Relaxed surfaces of NdRuSiH (P4/nmm)

Miller indices refer to the conventional cell with roughly a = 4.2 Å, c = 7.5 Å. A slab's termination, or an adsorbate's site, needn't be the most stable one. Unless it was free, the lattice is the bulk crystal's, which may come from another functional.

A (001) slab (2 H, 2 Nd, 2 Ru and 2 Si atoms), relaxed in RPBE with the first 4 atoms held:
8
Lattice="4.1926 0 0 0 4.1926 0 0 0 21.8418" pbc="T T F"
H 3.144 1.048 6.657
H 1.048 3.144 6.657
Nd 1.048 1.048 7.488
Si 3.144 3.144 9.166
Ru 3.144 1.048 10.289
Ru 1.048 3.144 10.289
Si 1.048 1.048 11.499
Nd 3.144 3.144 12.464

A (001) slab with H added as an adsorbate (5 H, 4 Nd, 4 Ru and 4 Si atoms), relaxed in RPBE with the first 8 atoms held:
17
Lattice="4.1926 4.1926 0 -4.1926 4.1926 0 0 0 21.8418" pbc="T T F"
H -1.048 1.048 6.657
H -3.144 3.144 6.657
H 1.048 3.144 6.657
H -1.048 5.241 6.657
Nd 1.048 1.048 7.488
Nd 1.048 5.241 7.488
Si -1.048 3.144 9.166
Si 3.144 3.144 9.166
Ru 1.048 3.164 10.304
Ru -1.029 5.241 10.305
Ru 3.125 5.241 10.304
Ru 1.048 7.318 10.304
Si 1.048 1.048 11.366
Si 1.048 5.241 11.578
Nd -1.047 3.143 12.473
Nd 3.145 3.146 12.473
H 1.042 1.048 13.073

A (001) slab with H added as an adsorbate (5 H, 4 Nd, 4 Ru and 4 Si atoms), relaxed in RPBE with the first 8 atoms held:
17
Lattice="4.1926 4.1926 0 -4.1926 4.1926 0 0 0 21.8418" pbc="T T F"
H -1.048 1.048 6.657
H -3.144 3.144 6.657
H 1.048 3.144 6.657
H -1.048 5.241 6.657
Nd 1.048 1.048 7.488
Nd 1.048 5.241 7.488
Si -1.048 3.144 9.166
Si 3.144 3.144 9.166
Ru -1.048 5.241 10.242
Ru -1.048 1.048 10.295
Ru -3.144 3.144 10.287
Ru 1.048 3.144 10.287
Si -3.095 5.241 11.428
Si 0.999 5.241 11.428
Nd -1.048 2.97 12.554
Nd 3.144 3.319 12.554
H -1.048 1.048 13.922
